Relaxed structures: amorphous Ag5Te66S29

A learned potential made each cell by melting and quenching, and DFT then relaxed it at 0 K.

A cell of the glass, with its volume free (Ag4S29Te65), relaxed in r2SCAN+rVV10:
98
Lattice="14.6523 0 0 0 14.6523 0 0 0 14.6523" pbc="T T T"
Te 8.158 11.769 0.222
S 6.579 5.755 0.339
S 4.462 12.193 0.26
Te 4.895 7.45 0.488
Te 11.532 10.538 0.465
Te 0.315 6.625 0.797
Te 10.333 6.321 0.987
S 2.582 9.54 0.991
Te 14.077 2.4 1.641
Te 3.614 2.909 1.56
S 6.125 9.417 1.679
Te 14.115 13.855 1.67
S 2.018 13.921 1.923
Te 11.232 2.196 2.021
Te 13.993 10.988 1.952
Te 8.004 2.454 2.235
S 1.518 8.327 2.172
Te 11.057 13.645 2.166
Te 6.837 14.476 2.255
Te 8.181 8.622 2.525
Ag 14.213 5.236 3.135
Te 11.185 4.918 3.164
Te 5.868 5.272 3.615
S 2.193 4.264 3.748
Te 4.41 0.919 3.788
Te 12.482 8.072 3.851
S 12.201 13.927 4.281
Te 3.314 6.257 4.444
Te 7.984 13.075 4.357
S 5.068 10.907 4.579
Te 7.524 7.176 4.818
S 1.679 10.772 4.878
S 3.614 9.643 4.958
S 2.147 12.679 4.961
S 13.592 3.202 5.085
Te 11.43 10.302 5.155
Te 14.578 7.043 5.367
Te 2.859 2.526 5.655
Te 8.632 2.952 5.749
Te 0.186 1.29 5.978
Te 10.462 13.872 6.033
Te 6.139 3.904 6.395
Te 5.696 14.337 6.457
Te 6.615 10.827 6.755
Te 13.194 4.767 6.942
Te 9.681 9.046 6.885
S 3.768 0.77 7.457
Te 1.748 13.395 7.494
Te 14.007 11.919 7.615
Te 4.416 9.125 7.704
Te 12.655 14.318 7.785
S 11.828 2.868 8.071
Te 9.75 4.02 8.244
Te 2.629 5.147 8.166
Te 1.481 9.15 8.331
S 8.736 12.935 8.399
Te 11.601 7.795 8.543
Te 7.504 0.42 8.555
S 5.715 2.736 8.731
Te 7.054 6.344 8.682
Te 1.365 3.043 9.352
Te 7.007 11.453 9.57
Te 11.376 10.286 9.929
S 4.982 9.687 9.995
Te 2.064 7.134 10.107
S 1.192 14.461 10.057
Te 6.894 4.011 10.381
Te 10.571 14.478 10.374
S 7.926 7.652 10.531
Te 2.734 11.512 10.593
Te 13.771 6.467 10.777
S 10.067 4.364 10.929
Ag 8.877 10.166 11.219
S 0.695 12.855 11.192
Te 3.258 2.231 11.348
S 4.142 13.415 11.482
Ag 14.332 3.918 11.577
Te 12.006 1.884 11.67
Te 4.357 4.698 11.819
Te 11.063 6.338 11.792
Te 13.395 10.243 11.819
Te 8.189 14.42 11.859
Te 6.052 7.887 12.23
S 2.762 9.975 12.362
S 13.482 0.347 12.939
Te 5.877 12.354 12.881
S 7.579 6.185 13.2
Te 0.442 2.022 13.562
S 12.475 8.878 13.596
S 9.128 9.937 13.691
Ag 10.657 2.672 13.942
S 9.354 13.648 13.916
Te 12.278 5.053 14.001
Te 7.931 2.808 14.193
Te 0.973 10.839 14.204
Te 4.841 1.295 14.281
Te 2.365 5.059 14.309
Te 2.757 13.852 14.316

A cell of the glass, with its volume free (Ag6S29Te67), relaxed in r2SCAN+rVV10:
102
Lattice="14.7293 0 0 0 14.7293 0 0 0 14.7293" pbc="T T T"
Te 6.834 12.796 0.003
S 8.175 2.399 0.071
Te 12.445 8.424 0.054
S 9.227 13.275 0.203
S 2.418 4.421 0.279
Te 10.601 10.652 0.312
Te 6.351 10.026 0.959
S 6.86 1.62 1.41
S 5.212 2.882 1.559
Te 9.529 6.719 1.557
Te 5.391 6.953 1.553
S 1.729 1.092 1.878
S 0.83 6.956 1.885
Te 1.26 13.457 1.86
S 11.441 3.283 2.081
S 1.846 5.186 2.064
S 0.759 10.328 2.225
Ag 12.264 6.883 2.354
Te 13.208 13.783 2.518
S 13.009 4.488 2.556
Te 2.436 8.779 2.673
Te 9.248 4.261 2.755
S 10.16 10.596 2.761
S 6.499 5.459 3.284
S 5.305 3.781 3.389
Te 9.541 0.064 3.488
S 7.573 13.317 3.45
Te 4.526 11.136 3.58
Te 12.365 10.897 3.963
S 5.968 14.525 3.973
Te 2.692 1.496 4.136
Te 7.679 9.132 4.237
S 13.539 1.679 4.35
Ag 1.743 4.015 4.516
Te 11.652 8.181 4.681
S 5.337 9.264 4.925
Te 13.768 4.068 5.032
S 2.951 6.116 5.087
Te 0.593 11.182 5.281
S 3.639 12.589 5.346
Te 0.473 0.51 5.602
Te 1.718 8.521 5.566
Te 9.998 5.136 5.652
Te 8.723 11.16 5.841
S 5.299 13.814 5.756
Ag 8.012 7.001 6.025
Te 9.57 0.667 6.152
S 4.591 5.739 6.166
Te 13.532 7.117 6.517
Te 7.993 2.942 6.612
Te 11.908 12.89 6.6
Te 3.911 2.156 7.348
S 0.575 3.351 7.364
Te 9.819 9.305 7.553
S 6.148 1.597 7.906
Te 12.32 10.517 8.022
Te 2.486 13.843 8.04
Te 11.488 5.874 8.1
Te 0.953 11.448 8.069
Te 0.947 5.505 8.433
Te 3.914 4.964 8.514
Te 7.052 13.03 8.518
Te 13.587 1.519 8.563
S 6.538 4.802 8.59
Te 6.964 7.198 8.611
Te 5.282 10.882 8.644
Te 4.107 7.956 9.238
Te 12.149 13.875 9.315
S 10.264 2.628 9.572
S 8.896 11.981 9.621
Te 9.645 0.295 9.946
Te 1.488 0.778 10.168
Te 1.229 8.43 10.309
Te 12.321 8.087 10.351
Te 12.262 3.337 10.817
Te 4.227 0.285 11.197
Te 7.232 3.035 11.232
Te 5.826 10.213 11.326
Te 8.949 6.019 11.372
Te 9.76 8.704 11.404
Te 13.329 10.605 11.533
Te 0.889 4.202 11.571
Te 4.551 3.65 11.767
Te 7.753 12.152 11.97
Te 5 6.39 12.192
S 11.219 11.43 12.181
Te 1.999 11.979 12.334
Te 0.035 14.09 12.45
Te 0.913 6.917 12.605
Ag 12.868 6.522 12.7
Ag 9.876 14.479 12.754
S 7.724 1.419 13.02
Te 10.846 4.705 13.007
Te 12.323 1.268 13.106
Te 3.705 0.745 13.827
Te 7.179 6.393 14.033
Ag 8.535 8.963 14.15
Te 14.607 10.114 14.076
Te 0.333 3.335 14.16
Te 3.989 9.208 14.468
Te 3.626 12.735 14.492
Te 12.572 13.487 14.566

A cell of the glass, with its volume free (Ag4S29Te65), relaxed in r2SCAN+rVV10:
98
Lattice="14.5931 0 0 0 14.5931 0 0 0 14.5931" pbc="T T T"
Te 9.246 5.515 0.045
Te 11.504 8.512 0.048
S 14.158 4.002 0.246
Te 4.778 13.649 0.238
Te 12.009 0.636 0.258
Te 3.378 1.738 0.446
Te 0.709 0.564 0.454
Te 4.264 6.033 0.576
Te 6.164 10.788 0.656
Te 13.938 8.228 1.35
Te 7.131 2.464 1.603
S 9.954 12.352 2.024
S 13.266 12.522 1.998
Ag 11.221 4.071 2.052
Te 7.109 14.357 2.077
S 6.204 6.157 2.346
S 3.388 10.333 2.362
Ag 6.224 8.687 2.543
Te 2.554 5.002 2.566
Te 8.947 8.723 2.567
S 2.069 7.399 2.732
S 11.668 11.448 2.669
S 3.603 1.919 2.801
Ag 8.994 5.91 2.859
Te 13.255 5.937 2.863
S 1.807 11.433 2.945
S 12.534 1.978 3.031
Te 2.647 13.835 3.006
Te 0.257 1.839 3.056
Te 9.779 14.441 3.366
S 4.559 9.858 3.998
Te 9.419 3.418 4.09
S 11.562 7.088 4.245
Te 5.343 4.925 4.322
Te 1.059 8.165 4.943
Te 6.827 11.802 4.912
S 12.224 8.849 4.99
Te 8.537 9.6 5.135
S 14.412 13.382 5.255
Te 0.799 4.425 5.55
Te 3.847 13.736 5.566
Te 7.671 5.706 5.715
S 12.951 12.105 5.798
Te 3.619 7.873 5.889
Te 8.821 13.541 5.892
Te 1.927 1.907 6.115
Te 11.235 4.048 6.205
Te 6.53 1.386 6.443
Te 1.853 11.875 6.487
Te 12.039 1.455 6.6
Te 4.446 3.169 6.986
S 6.36 7.169 7.395
Te 12.43 8.688 7.437
S 12.027 12.78 7.495
S 1.058 5.672 7.663
S 2.978 6.218 7.808
Te 0.56 9.23 7.813
Te 3.758 10.279 8.003
Ag 14.489 1.483 8.073
S 7.308 12.503 8.246
Te 5.449 14.143 8.61
Te 8.085 9.377 8.712
Te 10.496 0.722 8.893
Te 6.09 5.217 8.982
Te 9.76 7.213 8.971
Te 0.924 13.551 9.15
Te 13.143 12.124 9.575
Te 12.092 4.608 9.676
Te 3.458 1.873 9.811
Te 9.592 3.155 9.79
S 9.731 10.78 10.04
Te 3.865 12.049 10.316
Te 8.436 12.766 10.414
Te 6.164 2.456 10.537
Te 13.851 2.653 10.519
Te 13.738 7.837 10.704
Te 8.104 6.028 10.823
Te 3.564 5.509 11.198
Te 4.758 8.523 11.326
S 5.69 10.823 11.336
Te 0.61 9.983 11.69
Te 0.716 0.088 11.905
S 3.143 0.606 11.954
Te 12.128 14.129 12.165
Te 11.812 6.686 12.547
Te 5.485 4.091 12.767
S 6.155 14.295 12.822
S 8.13 8.79 12.952
Te 2.801 9.085 13.179
Te 11.837 11.496 13.18
S 8.075 0.032 13.298
Te 1.734 6.087 13.287
S 1.008 3.697 13.457
Te 8.419 2.543 13.649
Te 11.891 3.333 14.003
S 7.457 7.22 14.053
S 8.303 10.482 14.142
Te 14.198 11.372 14.561

A cell of the glass, with its volume free (Ag6S29Te67), relaxed in r2SCAN+rVV10:
102
Lattice="14.7027 0 0 0 14.7027 0 0 0 14.7027" pbc="T T T"
Te 2.401 7.165 0.314
Te 0.031 10.208 0.351
S 4.164 2.906 0.497
S 2.347 3.855 0.519
Te 5.605 9.738 0.52
S 11.308 10.877 0.582
Te 12.894 6.762 0.714
S 9.425 11.482 1.036
Te 4.763 12.522 1.083
Te 11.958 0.13 1.332
Te 0.345 1.066 1.676
S 0.44 12.618 1.744
Te 4.986 7.167 1.782
S 14.153 3.296 1.995
Te 9.194 14.379 2.021
Te 5.543 4.122 2.1
S 10.659 5.598 2.126
Te 10.393 7.891 2.126
Te 2.13 9.343 2.093
Te 11.943 2.717 3.011
Te 6.777 10.992 3.24
Te 8.819 2.193 3.259
Ag 13.523 6.776 3.354
Te 3.662 0.867 3.513
S 7.775 5.227 3.638
S 12.98 10.217 3.669
Te 13.723 12.704 3.678
S 5.876 14.503 3.74
Te 2.858 12.229 3.752
Te 7.824 7.52 3.915
S 0.239 0.419 4.04
S 4.308 3.048 4.113
Te 1.435 5.665 4.069
Ag 0.519 8.887 4.236
S 9.74 10.576 4.825
Te 8.694 12.775 5.037
Te 4.736 10.55 5.076
Ag 12.876 1.373 5.23
Te 7.196 1.053 5.283
S 0.092 4.337 5.541
Te 4.882 6.144 5.733
S 12.636 6.852 5.693
S 2.624 6.985 5.789
Te 10.584 5.657 5.921
Te 11.992 10.472 5.874
Te 1.022 12.44 5.943
S 9.093 7.512 6.095
Te 11.43 13.814 6.265
Te 1.617 2.571 6.36
Te 10.3 1.633 6.765
Te 0.391 9.745 6.843
S 7.72 4.07 6.965
Te 6.82 12.264 7.124
S 14.431 1.598 7.447
S 3.966 0.189 7.464
Te 5.091 3.852 7.565
Te 6.046 8.052 8.025
Te 3.611 9.362 8.115
S 2.541 3.772 8.168
Te 14.062 7.197 8.21
S 3.227 13.157 8.19
Te 8.818 4.995 8.87
Te 5.634 1.144 9.07
Te 11.887 3.777 9.07
Te 11.704 8.571 9.06
Te 10.169 11.652 9.277
Te 7.993 13.648 9.265
Te 12.707 12.724 9.421
Te 10.129 1.319 9.602
Te 14.506 2.948 9.849
Te 2.748 7.199 10.098
Te 1.577 13.951 10.094
Te 1.046 11.177 10.316
S 0.502 7.991 10.357
Te 7.409 9.025 10.503
Te 7.822 3.125 10.728
Te 5.722 5.1 10.889
S 11.855 5.311 10.899
Te 5.618 10.935 11.241
Te 3.386 3.442 11.653
Te 12.618 0.39 11.755
Te 12.048 8.798 11.784
Ag 9.78 10.413 11.793
Te 4.295 14.599 11.787
Ag 13.542 11.291 11.91
S 2.408 5.597 12.155
Te 13.8 4.295 12.333
S 0.227 14.598 12.409
Te 8.703 14.215 12.772
Te 3.998 9.155 12.864
Ag 1.767 10.906 12.96
S 5.968 5.796 13.275
Te 9.736 6.388 13.347
Te 6.409 0.914 13.385
Te 1.228 2.317 13.499
Te 12.061 2.432 13.621
Te 8.018 11.626 13.578
Te 11.905 12.697 13.639
S 0.017 7.896 14
Te 2.829 13.346 14.003
Te 7.777 4.62 14.261
S 9.036 8.183 14.696

A cell of the glass, with its volume free (Ag4S29Te65), relaxed in r2SCAN+rVV10:
98
Lattice="14.5987 0 0 0 14.5987 0 0 0 14.5987" pbc="T T T"
S 9.878 5.22 0.164
S 3.764 12.581 0.163
Ag 1.467 11.642 0.266
S 0.69 3.887 0.648
Te 13 0.655 0.721
S 9.186 8.227 0.72
S 14.51 7.462 0.9
Te 5.343 3.068 1.04
S 3.379 1.768 1.345
S 10.985 8.039 1.693
S 3.699 8.979 1.666
Te 9.024 1.463 1.776
S 8.604 5.036 1.752
Te 7.02 11.127 1.789
S 11.448 11.302 2.133
Te 14.459 12.614 2.345
Te 4.574 12.644 2.384
S 1.848 14.05 2.683
Te 14.246 4.183 2.916
S 4.373 7.669 3.048
S 11.192 9.509 3.102
Te 6.798 0.886 3.361
Te 1.529 6.212 3.369
Te 11.026 2.39 3.544
Te 9.62 12.563 3.525
Te 9.907 5.033 3.817
S 1.231 0.382 4.482
S 2.101 2.225 4.547
Te 5.716 9.38 4.607
Te 7.715 7.421 4.746
Te 11.603 14.155 4.782
S 7.746 13.878 4.908
Te 2.814 10.957 4.963
Te 14.153 8.781 5.344
Te 13.442 12.145 5.386
S 3.832 2.085 5.616
S 13.092 4.911 5.617
Te 5.81 5.388 5.613
S 2.085 5.62 5.613
Te 4.58 12.864 5.849
Te 7.706 3.339 5.891
Te 11.44 8.842 6.341
Te 6.991 11.105 6.713
Te 13.678 2.106 6.781
Te 14.567 6.296 6.841
Te 9.134 0.608 7.147
Te 1.344 10.687 7.425
Te 8.468 8.699 7.543
S 0.046 0.051 7.688
Te 6.488 1.424 7.779
Te 12.076 11.604 7.874
Te 3.244 2.167 8.097
Te 11.107 3.607 8.22
Te 4.734 7.902 8.343
Te 4.437 5.041 8.46
Te 9.019 5.478 8.493
Te 2.786 12.933 8.503
Te 12.199 7.457 8.75
Te 0.549 3.67 8.823
Te 1.888 8.153 9.119
S 10.188 1.616 9.22
Te 8.995 12.636 9.171
Te 13.255 13.714 9.405
Te 5.029 11.216 9.523
S 13.877 8.776 9.737
Te 8.962 9.857 10.206
Te 6.691 13.582 10.43
Te 12.873 4.788 10.538
Te 2.402 5.577 10.456
Te 6.451 3.304 10.736
Te 1.066 12.068 10.666
Ag 5.734 7.441 10.914
Te 9.211 6.381 11.081
S 6.772 9.842 11.143
Te 3.163 2.217 11.442
Te 0.302 1.595 11.488
S 3.826 14.545 11.58
Te 3.489 11.03 11.84
Te 8.085 1.334 11.965
S 14.362 6.054 12.279
Te 11.673 11.955 12.393
Te 11.495 7.904 12.521
Te 6.602 5.367 12.659
S 3.846 7.677 12.919
S 0.533 10.171 13.096
Te 12.23 2.582 13.264
S 9.655 9.168 13.529
Te 0.262 14.242 13.453
S 9.944 3.406 13.742
Ag 1.63 7.953 13.819
Ag 3.459 0.417 13.935
Te 7.659 12.306 13.911
Te 4.148 5.39 14.073
Te 12.964 10.004 14.054
Te 10.318 13.482 14.222
Te 6.616 0.756 14.344
Te 5.323 9.087 14.458
Te 13.6 5.473 14.572

A cell of the glass, with its volume free (Ag6S29Te67), relaxed in r2SCAN+rVV10:
102
Lattice="14.8052 0 0 0 14.8052 0 0 0 14.8052" pbc="T T T"
S 9.296 1.954 0.017
Te 11.649 6.231 0.087
S 3.05 5.731 0.204
S 14.075 13.37 0.524
Te 1.848 9.985 0.884
Te 10.996 10.718 1.013
Te 9.248 7.187 1.1
S 10.266 2.924 1.519
Te 3.049 2.133 1.719
S 11.052 14.21 1.862
Te 12.22 1.441 1.994
Te 7.614 5.138 2.042
Te 7.739 10.834 1.97
S 0.389 5.91 2.101
Te 5.76 7.62 2.104
Te 4.298 10.281 2.053
Te 7.715 13.61 2.151
Te 3.797 4.753 2.315
S 7.183 1.913 2.804
S 0.707 9.102 3.018
Te 4.956 13.417 3.115
S 1.544 7.254 3.206
Te 1.756 13.323 3.207
Te 0.868 1.371 3.376
Te 11.127 10.543 3.809
S 13.214 11.864 3.841
Te 14.739 4.395 3.922
Te 12.203 7.493 3.906
Ag 9.953 13.885 4.037
Te 5.303 1.402 4.052
Te 11.931 4.726 4.153
Te 8.374 8.299 4.656
Ag 2.692 9.865 4.652
Te 8.686 5.426 4.767
Te 9.282 2.162 4.993
Te 12.633 13.808 5.184
S 4.604 4.302 5.439
Ag 14.694 10.486 5.721
Te 4.47 8.069 5.758
Te 2.091 12.306 5.823
Te 8.098 12.995 5.835
Ag 4.96 12.689 5.865
Te 2.332 1.048 6.272
Te 13.095 8.318 6.406
Te 2.426 3.85 6.526
Te 7.066 1.148 6.614
Te 6.023 10.188 6.674
Te 6.255 3.893 7.25
Te 1.868 7.077 7.289
Te 10.99 10.316 7.418
Te 10.296 5.937 7.52
Te 13.076 12.383 7.543
Te 10.442 2.013 7.592
Te 8.523 8.217 7.553
S 5.224 14.262 7.877
Te 14.33 3.798 7.968
Te 9.2 12.602 8.316
S 3.549 0.469 8.452
S 14.763 6.067 8.545
Te 2.85 10.497 8.793
Te 4.217 6.724 8.976
S 5.253 10.393 8.994
Te 14.312 0.281 9.057
Ag 4.466 2.866 9.142
Te 9.003 3.883 9.079
Te 0.874 2.517 10.077
S 6.814 6.186 10.234
S 8.819 8.832 10.237
Te 11.977 0.712 10.412
Te 11.02 6.993 10.602
Te 6.855 1.933 10.723
S 14.742 9.278 10.789
Te 13.848 11.576 10.754
Te 2.429 12.235 10.908
Te 11.107 11.129 11.064
S 12.426 5.004 11.189
S 7.214 7.944 11.202
Te 7.163 12.51 11.188
S 3.715 3.695 11.438
Te 3.039 5.999 11.36
S 14.34 5.59 11.537
Te 8.725 14.626 11.99
Te 6.29 4.093 12.378
S 0.817 9.016 12.578
Te 3.118 10.203 12.685
Te 4.181 14.681 12.82
S 9.84 2.869 13.047
S 8.798 4.595 12.953
Te 12.945 14.61 12.951
Te 11.413 8.337 13.088
Te 0.733 1.519 13.168
Te 10.649 12.842 13.255
Ag 8.316 8.002 13.457
S 14.64 5.532 13.585
Te 5.795 12.108 13.598
S 5.884 0.844 14.343
Te 5.055 6.958 14.279
Te 1.849 13.87 14.325
Te 13.754 3.404 14.353
S 7.63 10.446 14.374
S 5.565 2.809 14.514
Te 13.552 11.084 14.799
